Relaxed structures: amorphous SiO2/HfO2 with an oxide layer of 75% Ge and 25% W

Each slab has the added oxide between SiO2 below and HfO2 above. Learned potentials melted, quenched and relaxed it. DFT then relaxed only its middle, for up to 12 steps.

A slab (Ge6Hf24O114Si24W2), relaxed in r2SCAN:
170
Lattice="10.5 0 0 0 10.5 0 0 0 30" pbc="T T F"
O 6.931 1.698 5.408
O 6.355 4.455 5.637
O 7.755 9.486 5.632
O 8.863 3.273 5.757
O 6.727 7.056 5.907
O 9.401 7.14 5.995
Si 7.271 3.165 6.052
Si 6.895 0.259 6.209
O 0.881 2.665 6.245
O 5.298 10.439 6.211
O 4.234 6.1 6.322
Si 8.002 7.991 6.294
Si 5.842 5.8 6.453
O 1.516 6.285 6.46
O 3.029 1.208 6.83
Si 10.006 3.238 6.894
O 3.01 3.944 6.852
Si 2.876 5.554 7.045
Si 10.464 6.344 7.001
Si 2.219 2.569 7.164
O 10.113 4.796 7.34
Si 4.367 0.51 7.415
O 7.133 3.147 7.665
O 7.339 0.576 7.768
O 8.03 8.326 7.878
O 6.109 5.636 8.04
O 9.803 2.257 8.212
O 5.075 1.674 8.317
O 10.271 7.116 8.425
O 4.183 9.731 8.377
Si 6.678 1.872 8.535
O 2.779 5.827 8.645
O 1.797 2.549 8.743
Si 8.895 7.682 9.083
Si 0.354 2.805 9.415
Si 6.308 6.398 9.436
O 5.451 7.763 9.505
O 7.891 6.609 9.76
Si 4.387 8.947 9.794
O 0.679 4.353 9.854
Si 2.036 5.26 10.015
O 6.993 1.859 10.09
O 9.298 8.86 10.126
O 2.993 8.41 10.39
O 5.77 5.331 10.484
O 10.392 2.018 10.707
O 3.238 4.529 10.883
O 1.412 6.477 10.855
O 4.978 9.829 11.023
Si 4.757 4.576 11.442
Si 2.002 7.813 11.521
Si 6.675 2.122 11.659
O 5.421 3.142 11.746
Si 9.741 9.175 11.658
O 0.827 8.881 11.822
Si 9.595 1.831 12.099
O 9.45 0.206 12.151
O 8.136 2.544 12.205
O 8.884 8.08 12.506
Si 4.872 10.471 12.502
O 3.53 0.888 12.61
O 6.221 0.865 12.564
O 4.877 5.445 12.823
O 2.77 7.395 12.896
O 10.419 2.678 13.205
O 1.218 5.201 13.6
O 4.796 9.431 13.779
Ge 2.82 1.306 14.149
O 2.252 2.942 14.142
Si 0.821 3.694 14.103
O 7.081 6.524 14.07
Ge 8.262 7.889 14.105
Ge 2.395 6.337 14.251
O 6.212 3.87 14.535
W 5.64 5.454 14.528
O 7.388 9.374 14.475
O 1.721 10.49 14.523
O 9.663 0.006 14.956
O 3.805 5.537 15.053
O 9.463 7.454 15.258
O 3.976 1.424 15.406
Ge 5.36 9.504 15.434
O 0.077 3.922 15.528
O 1.985 7.352 15.572
Si 0.595 0.008 15.69
Ge 8.063 10.481 15.774
O 6.258 0.378 16.038
O 5.911 7.944 16.012
O 8.27 1.738 16.356
O 0.782 1.345 16.562
O 5.821 5.628 16.617
O 3.973 9.632 16.655
O 0.792 9.28 16.781
Hf 10.094 2.796 17.025
O 5.588 3.065 17.088
Hf 9.637 7.909 17.179
Hf 2.58 8.285 17.224
O 8.43 9.505 17.156
Hf 4.253 1.36 17.324
Si 6.454 7.047 17.268
Ge 7.079 2.317 17.584
O 8.011 6.78 17.585
O 3.257 3.085 17.792
O 3.25 6.503 17.941
Hf 4.385 4.762 17.964
O 8.389 3.182 18.329
O 0.32 6.782 18.433
O 6.111 1.13 18.538
O 5.767 7.49 18.638
O 0.534 3.237 18.674
O 2.821 0.863 18.836
O 9.558 0.918 19.331
O 2.484 8.648 19.264
O 5.689 4.835 19.411
O 9.46 8.708 19.401
Hf 2.383 2.839 19.694
O 2.98 4.724 19.713
Hf 2.48 6.672 19.971
O 9.189 4.834 20.112
Hf 9.444 2.965 20.209
Hf 9.605 6.673 20.175
Hf 5.976 6.499 20.372
Hf 6.089 0.72 20.546
W 9.505 10.118 20.502
Hf 2.811 10.287 20.532
O 4.687 9.84 20.608
O 4.054 1.977 20.817
O 7.669 2.218 20.924
O 4.177 7.149 20.908
O 7.762 7.213 20.892
O 7.696 10.03 20.924
O 0.81 2.401 20.963
O 0.825 7.147 20.991
O 0.735 9.982 21.041
O 2.498 0.823 22.556
O 6.001 0.824 22.556
O 9.496 0.817 22.553
O 2.492 6.072 22.554
O 5.999 6.074 22.551
O 9.502 6.067 22.552
O 2.499 3.348 22.745
O 5.998 3.35 22.742
O 9.498 3.343 22.748
O 2.498 8.598 22.745
O 5.998 8.6 22.743
O 9.5 8.595 22.745
Hf 0.748 2.23 23.037
Hf 4.248 2.233 23.037
Hf 7.747 2.23 23.038
Hf 0.748 7.478 23.038
Hf 4.247 7.484 23.035
Hf 7.747 7.482 23.033
Hf 2.498 4.816 24.136
Hf 5.998 4.817 24.133
Hf 9.498 4.815 24.136
Hf 2.498 10.065 24.138
Hf 5.999 10.066 24.136
Hf 9.498 10.064 24.136
O 0.746 0.855 24.508
O 4.248 0.858 24.508
O 7.749 0.857 24.512
O 0.745 6.106 24.513
O 4.246 6.108 24.504
O 7.747 6.109 24.504
O 0.749 3.665 24.563
O 4.249 3.667 24.562
O 7.745 3.667 24.563
O 0.749 8.914 24.564
O 4.249 8.916 24.564
O 7.747 8.916 24.56

A slab (Ge6Hf24O114Si24W2), relaxed in r2SCAN:
170
Lattice="10.5 0 0 0 10.5 0 0 0 30" pbc="T T F"
O 0.493 5.216 5.426
O 2.573 7.153 5.614
O 10.473 7.84 5.869
O 10.097 2.412 6.029
Si 1.056 6.641 6.051
O 5.292 7.533 6.133
O 3.752 9.564 6.166
O 7.954 8.522 6.279
Si 0.107 3.94 6.418
O 7.368 5.939 6.493
Si 3.743 7.962 6.466
O 5.491 1.182 6.632
Si 6.806 7.455 6.749
Si 9.496 8.738 6.821
O 10.063 10.273 6.756
O 2.925 1.389 6.905
Si 4.159 0.345 7.058
Si 9.605 1.288 7.138
O 1.523 3.655 7.122
O 8.011 1.134 7.166
O 6.892 3.44 7.286
O 9.396 4.462 7.355
Si 7.82 4.749 7.519
Si 6.64 1.864 7.563
O 1.114 6.364 7.643
Si 2.595 2.684 7.795
O 3.295 7.754 8.03
O 3.906 3.559 8.114
O 6.683 7.696 8.361
O 9.544 8.254 8.382
O 10.08 1.79 8.632
O 5.128 5.672 8.582
O 4.412 10.347 8.594
Si 2.109 6.927 8.775
O 7.615 5.301 9.037
O 6.284 1.548 9.129
O 2.072 2.208 9.231
Si 4.027 4.717 9.235
Si 6.416 6.373 9.245
O 2.714 5.623 9.556
O 1.201 7.918 9.742
Si 5.313 0.407 9.833
Si 0.604 1.999 9.911
Si 10.061 8.168 9.925
O 9.301 9.517 10.507
O 6.505 9.978 10.462
O 10.228 3.168 10.65
O 4.795 4.133 10.556
O 6.257 6.371 10.841
O 4.118 0.681 10.934
O 1.217 0.948 11.036
O 9.654 6.982 11.003
Si 7.972 10.222 11.177
O 8.247 1.31 11.311
O 7.346 3.983 11.549
Si 5.968 4.86 11.457
Ge 8.763 2.935 11.636
Si 2.695 0.728 11.776
O 2.459 9.79 12.54
Si 9.961 6.759 12.606
O 7.807 9.545 12.618
O 2.951 1.941 12.827
O 5.183 5.279 12.786
O 0.271 5.399 13.018
O 0.378 8.054 13.001
O 9.531 3.047 13.178
O 8.556 6.578 13.417
Si 1.447 9.106 13.611
Si 0.009 4.073 13.96
O 6.952 2.883 14.167
Si 2.847 2.625 14.295
Ge 7.37 9.367 14.267
O 1.421 3.391 14.356
O 0.732 10.315 14.412
Ge 4.989 5.099 14.47
O 6.578 7.835 14.501
O 4.013 3.702 14.674
Si 7.588 6.572 14.734
O 2.339 8.238 14.689
O 6.558 0.221 14.99
O 6.611 5.303 15.06
O 8.849 9.045 15.112
O 9.687 4.36 15.328
O 4.18 6.455 15.277
O 9.037 1.252 15.353
O 3.072 1.463 15.403
W 7.309 1.948 15.541
Ge 9.961 10.271 15.612
O 8.439 6.662 16.104
W 3.468 7.944 16.129
O 4.844 9.08 16.169
O 5.674 1.911 16.615
Ge 9.589 5.469 16.672
Hf 4.095 0.559 16.789
O 0.69 6.044 16.921
O 7.8 3.012 16.952
O 2.617 9.512 16.984
O 10.417 9.885 17.199
O 3.149 7.079 17.681
O 8.765 5.14 18.224
O 2.971 1.249 18.362
O 5.417 0.486 18.576
O 7.979 0.69 18.566
Hf 6.7 2.382 18.566
O 2.931 4.11 18.614
Hf 1.364 9.822 18.58
O 0.545 4.031 18.738
O 5.923 4.381 18.705
Hf 1.604 5.898 18.719
O 5.691 7.806 18.721
O 8.21 7.914 18.672
O 0.565 1.255 18.833
O 0.776 7.878 18.899
Hf 7.018 6.176 19.006
Hf 6.968 9.506 19.13
Ge 1.703 2.681 19.194
O 3.095 9.483 19.847
O 8.247 2.767 19.926
Hf 9.436 0.96 20.116
Hf 4.327 4.337 20.071
Hf 9.522 4.352 20.116
Hf 4.253 7.809 20.139
Hf 9.63 7.878 20.128
Hf 4.118 0.8 20.153
O 3.13 6.152 20.15
O 5.484 2.47 20.408
O 2.915 2.513 20.532
O 0.352 6.015 20.493
O 8.289 6.074 20.502
O 8.336 9.627 20.54
O 0.291 9.743 20.494
O 5.601 6.078 20.606
O 0.215 2.65 20.719
O 5.555 9.582 20.659
O 9.655 0.846 22.247
O 9.656 4.347 22.243
O 9.653 7.846 22.244
O 4.404 0.849 22.251
O 4.405 4.353 22.253
O 4.404 7.849 22.254
O 6.934 0.845 22.438
O 1.686 4.344 22.448
O 6.935 4.345 22.439
O 1.685 7.847 22.449
O 6.931 7.843 22.445
O 1.684 0.845 22.451
Hf 0.572 2.595 22.733
Hf 5.819 2.595 22.729
Hf 0.572 6.095 22.729
Hf 5.817 6.093 22.736
Hf 0.571 9.594 22.732
Hf 5.819 9.595 22.731
Hf 3.159 0.845 23.839
Hf 8.405 0.843 23.829
Hf 3.157 4.345 23.84
Hf 8.408 4.342 23.828
Hf 3.157 7.845 23.841
Hf 8.408 7.841 23.83
O 4.455 2.598 24.205
O 9.703 2.598 24.203
O 4.454 6.096 24.215
O 9.703 6.092 24.2
O 4.456 9.598 24.21
O 9.704 9.591 24.203
O 2.012 2.595 24.265
O 7.261 2.593 24.252
O 2.011 6.096 24.26
O 7.262 6.091 24.258
O 2.013 9.596 24.264
O 7.263 9.596 24.253

A slab (Ge6Hf24O114Si24W2), relaxed in r2SCAN:
170
Lattice="10.5 0 0 0 10.5 0 0 0 29" pbc="T T F"
O 1.396 0.926 5.048
O 4.021 1.155 5.09
O 2.792 8.955 5.095
O 6.609 2.054 5.244
O 0.823 3.657 5.354
Si 2.76 0.124 5.508
O 9.337 1.757 5.496
O 4.261 6.503 5.545
O 4.731 3.863 5.618
Si 0.438 2.083 5.738
Si 5.057 2.26 5.776
O 1.676 6.366 5.943
Si 2.963 7.455 5.926
Si 7.914 2.068 6.249
O 9.622 5.495 6.155
Si 0.707 5.04 6.292
Si 5.08 5.308 6.343
O 6.716 5.609 6.356
Si 8.201 5.135 6.925
O 8.079 3.522 6.953
O 2.84 0.066 7.128
O 0.707 1.94 7.32
O 7.493 1.018 7.439
O 5.08 1.998 7.389
O 3.342 8.028 7.403
O 5.368 9.921 7.702
O 1.086 4.467 7.804
O 4.499 5.243 7.873
Si 3.788 9.513 7.896
Si 6.01 0.874 8.118
O 0.166 7.449 8.182
O 8.447 5.785 8.382
Si 0.792 3.009 8.523
Si 9.556 6.806 9.052
O 9.869 2.696 9.324
Si 4.624 6.038 9.329
O 5.887 7.079 9.294
O 3.496 9.583 9.466
O 6.059 1.16 9.685
O 1.922 2.654 9.662
O 8.483 7.819 9.813
O 3.371 6.927 9.931
O 10.176 5.846 10.277
Si 7.099 7.255 10.369
O 10.414 0.263 10.538
Si 3.142 8.423 10.521
Si 9.73 1.747 10.633
O 4.92 4.997 10.58
O 1.628 8.707 11.034
Si 6.637 1.536 11.131
O 7.32 5.764 11.054
O 8.248 1.495 11.155
Si 1.815 2.328 11.25
O 6.322 3.074 11.524
Si 6.195 4.689 11.549
O 6.653 8.347 11.497
Si 0.999 10.104 11.559
O 2.148 0.791 11.686
O 0.229 2.549 11.713
O 4.101 8.807 11.789
Ge 10.175 6.032 11.96
O 5.965 0.385 12.088
O 2.694 3.408 12.065
Si 5.58 9.301 12.196
O 1.348 5.766 12.424
O 9.574 7.536 12.569
O 9.274 4.81 12.894
Si 2.222 4.592 13.05
O 0.347 9.763 13.017
O 6.158 5.018 13.165
Si 9.922 8.629 13.709
O 3.493 5.273 13.752
O 5.622 8.943 13.808
Ge 9.994 3.632 13.945
O 8.506 9.323 14.23
O 1.33 3.851 14.257
O 9.453 2.186 14.475
Ge 6.869 5.34 14.704
O 4.314 3.129 14.982
O 0.045 7.849 15.015
Si 4.095 4.757 15.147
O 7.833 6.778 15.064
Ge 4.644 9.049 15.242
O 3.594 0.024 15.369
Ge 7.545 8.537 15.434
O 7.486 3.906 15.501
O 0.614 0.013 15.623
O 10.018 4.879 15.642
O 5.395 5.575 15.626
O 3.647 7.724 15.667
O 6.119 1.254 15.908
W 4.568 1.812 16.3
O 3.028 5.004 16.346
O 6.082 8.997 16.273
O 2.286 2.02 16.45
Hf 1.185 3.86 16.533
W 1.943 0.149 16.628
Hf 9.922 6.844 16.589
Ge 8.661 3.852 16.8
O 8.52 8.416 16.939
O 10.028 2.844 17.126
Hf 3.183 6.957 17.435
O 1.937 8.819 17.374
O 8.561 5.559 17.543
O 1.109 5.9 17.473
O 4.826 3.078 17.571
O 4.05 0.549 17.703
O 1.127 0.444 18.393
O 7.829 3.412 18.45
O 8.045 0.254 18.474
O 4.408 8.319 18.476
O 1.405 3.587 18.613
O 4.484 5.78 18.636
O 10.085 7.645 18.625
Hf 8.317 8.879 18.954
Hf 1.155 8.92 19.305
O 7.136 7.156 19.354
Hf 4.566 3.603 19.482
Hf 8.011 5.293 19.453
Hf 1.2 5.441 19.544
O 2.214 7.19 19.453
Hf 4.587 0.279 19.6
Hf 7.97 1.741 19.654
Hf 1.209 1.919 19.758
O 5.892 1.912 19.79
Hf 5.158 7.225 19.826
O 3.293 2.013 19.866
O 9.845 4.922 20.141
O 6.205 9.508 20.132
O 9.831 2.153 20.19
O 6.256 4.623 20.191
O 9.865 9.571 20.158
O 2.829 9.816 20.189
O 2.897 4.602 20.253
O 1.093 0.659 21.769
O 4.602 0.659 21.771
O 8.092 0.66 21.772
O 1.097 5.91 21.769
O 4.601 5.908 21.77
O 8.095 5.91 21.77
O 1.097 3.379 21.958
O 4.599 3.378 21.96
O 8.101 3.38 21.962
O 1.093 8.631 21.972
O 4.596 8.63 21.969
O 8.091 8.629 21.971
Hf 2.848 4.493 22.247
Hf 6.349 4.496 22.247
Hf 9.848 4.494 22.248
Hf 2.844 9.741 22.253
Hf 6.344 9.746 22.258
Hf 9.841 9.743 22.255
Hf 1.095 1.907 23.352
Hf 4.597 1.907 23.354
Hf 8.097 1.908 23.356
Hf 1.093 7.153 23.358
Hf 4.595 7.154 23.358
Hf 8.091 7.154 23.359
O 2.845 0.608 23.725
O 6.345 0.611 23.735
O 9.842 0.608 23.728
O 2.844 5.854 23.725
O 6.346 5.856 23.729
O 9.845 5.856 23.727
O 2.846 3.049 23.771
O 6.347 3.054 23.773
O 9.849 3.052 23.778
O 2.844 8.297 23.781
O 6.342 8.301 23.787
O 9.841 8.298 23.783

A slab (Ge6Hf24O114Si24W2), relaxed in r2SCAN:
170
Lattice="10.5 0 0 0 10.5 0 0 0 30" pbc="T T F"
O 1.267 0.123 5.492
O 0.49 7.967 5.596
O 6.557 0.323 5.686
O 2.345 2.781 5.664
O 9.202 10.196 5.733
O 3.813 0.568 5.804
O 9.549 5.747 5.984
Si 2.338 1.19 6.121
O 1.743 5.409 6.149
O 5.148 8.707 6.093
Si 0.176 9.542 6.064
O 7.135 4.186 6.31
Si 5.132 10.328 6.349
O 4.388 4.452 6.377
Si 0.481 6.482 6.382
O 7.004 6.656 6.405
Si 2.765 4.144 6.519
Si 7.849 10.387 6.617
Si 8.097 5.47 6.685
Si 6.256 7.944 7.024
Si 5.749 4.013 7.2
O 7.51 8.94 7.288
O 1.971 1.234 7.705
O 0.181 9.492 7.678
O 5.652 2.505 7.754
O 7.8 0.941 7.879
O 5.297 0.058 7.975
O 0.517 6.892 7.956
O 2.685 3.723 8.089
O 8.501 5.274 8.261
O 5.387 7.601 8.355
Si 6.307 1.23 8.526
O 5.978 4.854 8.591
Si 0.326 8.301 8.746
Si 2.272 2.344 8.835
Si 5.476 6.305 9.334
O 9.528 7.583 9.525
Si 9.351 5.936 9.553
O 0.96 2.497 9.715
O 0.12 4.902 9.722
O 3.427 1.631 9.763
O 1.209 9.039 9.871
O 5.973 1.065 10.09
O 4.122 6.637 10.225
O 4.061 9.457 10.319
O 6.645 6.605 10.383
Si 4.427 0.56 10.489
Si 0.131 3.542 10.605
O 9.196 2.817 11.068
O 8.816 5.698 11.095
Si 3.858 8.017 11.112
Si 1.261 9.064 11.517
Si 7.345 5.916 11.658
O 2.346 7.858 11.713
O 10.155 9.024 11.919
O 6.682 4.474 12.027
O 4.402 0.769 12.074
O 0.737 3.558 12.152
O 4.873 8.108 12.379
O 1.814 10.262 12.463
Ge 9.799 2.679 12.745
O 7.149 6.896 12.949
O 10.01 0.993 13.241
Si 9.668 9.856 13.218
O 4.559 3.034 13.302
Si 4.944 1.459 13.395
Ge 5.713 4.298 13.471
Si 5.634 7.233 13.485
O 6.499 1.237 13.683
O 4.907 5.808 13.714
O 8.133 9.717 13.671
O 9.121 3.637 14.022
O 2.579 4.907 14.181
Hf 1.81 0.234 14.446
O 0.149 9.309 14.402
O 3.986 0.839 14.589
O 1.575 2.281 14.626
Ge 7.557 0.361 14.906
O 6.64 3.998 14.895
O 5.572 7.985 14.927
Si 8.097 3.414 15.294
O 3.022 9.241 15.32
W 1.974 3.881 15.37
O 8.164 1.832 15.632
O 6.165 10.437 15.924
O 0.575 4.834 16.108
W 4.389 10.083 16.147
O 0.358 7.493 16.188
O 0.993 0.085 16.301
Ge 10.377 9.236 16.302
O 8.75 10.068 16.299
Ge 5.761 7.314 16.575
O 3.166 3.745 16.696
O 8.463 4.138 16.66
O 7.425 7.399 16.886
Si 0.45 6.161 17.055
O 3.77 0.736 17.32
O 4.561 6.292 17.279
O 4.774 8.727 17.374
O 1.706 6.076 18.137
O 10.032 9.01 18.141
O 9.786 5.935 18.157
Hf 8.702 0.468 18.267
O 9.72 2.256 18.325
O 7.247 1.954 18.486
O 1.888 1.973 18.559
Hf 8.299 3.801 18.603
Hf 3.353 7.38 18.717
O 2.356 9.312 18.727
O 7.494 9.329 18.714
Hf 3.329 3.761 18.786
O 7.337 5.655 18.778
Hf 8.364 7.44 18.752
O 5.349 3.85 18.893
Ge 3.047 0.595 19.135
O 3.746 5.529 19.647
O 4.671 10.461 19.636
O 3.917 2.154 19.827
O 9.932 0.341 19.938
O 4.91 7.603 19.869
Hf 5.924 2.114 20.048
Hf 0.463 2.23 19.951
O 9.821 4.085 20.029
Hf 5.786 5.603 20.026
Hf 0.666 9.152 19.977
Hf 0.545 5.741 20.059
Hf 6.105 9.242 20.138
O 9.933 7.461 20.204
O 1.828 3.959 20.375
O 1.962 7.4 20.459
O 7.251 7.436 20.537
O 1.899 0.43 20.572
O 7.102 0.5 20.64
O 7.082 3.814 20.572
O 0.714 2.177 22.185
O 5.96 2.183 22.19
O 0.706 5.681 22.188
O 5.958 5.677 22.175
O 0.707 9.171 22.19
O 5.961 9.172 22.183
O 3.238 2.175 22.384
O 8.487 2.179 22.378
O 3.232 5.677 22.377
O 8.485 5.679 22.387
O 3.235 9.175 22.378
O 8.486 9.18 22.391
Hf 2.123 0.425 22.669
Hf 7.374 0.429 22.674
Hf 2.122 3.926 22.668
Hf 7.371 3.93 22.668
Hf 2.117 7.426 22.672
Hf 7.373 7.428 22.669
Hf 4.706 2.176 23.773
Hf 9.958 2.179 23.767
Hf 4.708 5.676 23.76
Hf 9.956 5.678 23.776
Hf 4.707 9.174 23.766
Hf 9.958 9.178 23.777
O 0.751 0.428 24.14
O 6 0.426 24.141
O 0.751 3.93 24.14
O 6 3.933 24.14
O 5.999 7.423 24.136
O 3.56 0.424 24.197
O 8.811 0.435 24.202
O 3.56 3.928 24.194
O 8.809 3.927 24.197
O 0.75 7.429 24.15
O 3.559 7.426 24.193
O 8.808 7.429 24.202

A slab (Ge6Hf24O114Si24W2), relaxed in r2SCAN:
170
Lattice="10.5 0 0 0 10.5 0 0 0 30" pbc="T T F"
O 7.506 3.908 5.361
O 10.264 2.8 5.639
O 5.923 6.235 5.551
Si 8.931 3.667 6.148
Si 6.281 4.722 6.123
O 4.933 3.802 6.194
O 3.517 6.931 6.18
O 5.306 8.948 6.193
O 1.143 0.468 6.269
O 2.437 2.69 6.275
Si 5.055 7.336 6.417
O 4.754 1.205 6.487
O 9.44 5.187 6.457
Si 0.943 2.064 6.554
O 1.452 8.335 6.675
Si 3.985 2.627 6.824
O 1.377 5.684 7
Si 2.263 7.018 7.183
Si 4.836 10.209 7.152
Si 1.723 9.815 7.254
O 8.547 2.899 7.53
O 6.855 5.044 7.612
O 3.308 9.922 7.579
Si 10.419 5.594 7.679
O 5.298 7.05 8.004
O 0.447 2.175 8.124
O 3.798 2.827 8.428
O 10.167 6.987 8.455
O 5.816 10.239 8.457
Si 6.586 6.3 8.596
Si 9.658 3 8.709
O 7.691 7.498 8.661
O 1.031 9.946 8.676
O 2.628 7.058 8.764
O 10.247 4.505 8.861
Si 9.051 7.629 9.427
O 9.37 9.173 9.519
Si 6.01 0.38 9.942
O 5.779 1.988 9.86
Si 4.332 2.706 9.935
Si 0.375 9.408 10.036
O 9.23 2.567 10.174
O 6.513 5.869 10.166
Si 2.387 7.167 10.337
O 1.032 7.999 10.52
O 7.454 0.154 10.624
O 4.444 4.166 10.582
O 3.345 1.804 10.878
O 8.715 7.048 10.909
O 2.333 5.692 11.006
O 4.901 10.304 10.99
O 3.589 7.939 11.088
Si 7.179 6.759 11.383
O 0.13 10.129 11.446
Si 3.584 4.916 11.72
O 6.111 7.972 11.695
Si 3.715 0.533 11.819
Si 9.409 2.859 11.76
Si 7.909 0.396 12.163
O 0.36 3.435 12.162
O 2.517 10.079 12.23
O 8.214 3.818 12.257
Si 4.635 7.597 12.262
O 9.108 1.442 12.433
O 4.503 5.996 12.512
O 3.035 3.803 12.733
O 6.657 1.005 12.947
O 7.264 6.188 12.863
Si 10.117 9.484 12.868
O 8.494 9.557 12.854
O 10.408 7.878 13.159
O 4.185 0.852 13.41
Ge 1.442 3.955 13.427
Ge 8.118 4.907 13.604
O 4.24 8.343 13.722
O 1.585 5.644 13.932
O 0.433 10.241 14.031
Si 5.647 0.835 14.16
O 9.694 5.282 14.174
Hf 2.329 9.802 14.222
W 0.373 6.858 14.67
O 1.492 2.957 14.816
O 7.012 4.427 14.881
O 1.722 8.034 15.014
O 5.937 9.974 15.004
O 5.79 1.987 15.247
O 6.429 7.228 15.298
Ge 5.197 8.431 15.294
O 9.278 7.637 15.524
O 2.674 0.398 15.787
Ge 6.401 5.628 15.998
Hf 2.34 2.219 16.389
O 0.425 6.153 16.502
O 4.274 8.479 16.743
O 4.967 5.286 16.823
O 7.899 5.64 17.089
Ge 9.349 6.762 17.07
Hf 5.773 1.865 17.201
O 4.005 2.938 17.182
O 1.038 2.863 17.674
O 7.527 0.339 17.861
O 4.844 0.491 18.038
O 8.978 8.045 18.334
O 6.421 3.311 18.403
Hf 4.012 9.331 18.566
O 2.318 0.224 18.739
Hf 4.47 4.498 18.724
O 9.717 5.65 18.721
O 2.164 8.247 18.696
O 2.505 5.267 18.807
O 9.99 10.319 18.93
Hf 7.847 4.574 18.956
O 6.264 8.837 18.963
W 7.941 9.594 19.03
Hf 0.741 4.152 19.092
O 6.155 5.787 19.07
O 9.195 3.087 19.375
Ge 1.063 9.519 19.394
O 3.953 2.952 19.842
O 4.209 7.962 20.119
Hf 9.856 1.447 20.337
Hf 2.531 6.736 20.26
Hf 2.89 1.439 20.366
O 1.02 2.655 20.396
Hf 9.546 6.911 20.414
Hf 6.006 7.161 20.436
O 8.054 0.207 20.528
O 0.644 8.107 20.509
O 7.918 8.09 20.62
O 4.28 5.567 20.729
O 4.165 0.023 20.768
O 8.021 5.407 20.779
O 0.799 5.512 20.783
O 0.976 0.167 20.856
O 2.614 1.361 22.445
O 6.115 1.365 22.445
O 9.615 1.36 22.446
O 2.613 6.609 22.429
O 6.11 6.612 22.428
O 9.617 6.609 22.432
O 2.614 4.079 22.63
O 6.116 4.084 22.632
O 9.618 4.079 22.628
O 2.613 9.334 22.636
O 6.115 9.337 22.64
O 9.613 9.333 22.636
Hf 0.866 5.196 22.911
Hf 4.364 5.195 22.91
Hf 7.867 5.195 22.908
Hf 0.864 10.448 22.928
Hf 4.364 10.448 22.927
Hf 7.865 10.449 22.929
Hf 2.615 2.611 24.027
Hf 6.116 2.613 24.027
Hf 9.617 2.613 24.026
Hf 2.613 7.854 24.018
Hf 6.113 7.855 24.018
Hf 9.614 7.857 24.019
O 0.868 1.314 24.404
O 4.365 1.313 24.402
O 7.865 1.316 24.404
O 0.864 3.758 24.445
O 4.363 3.756 24.443
O 7.868 3.758 24.442
O 0.867 6.559 24.388
O 4.362 6.558 24.386
O 7.862 6.561 24.382
O 0.862 9.001 24.449
O 4.362 8.999 24.447
O 7.865 9.001 24.451
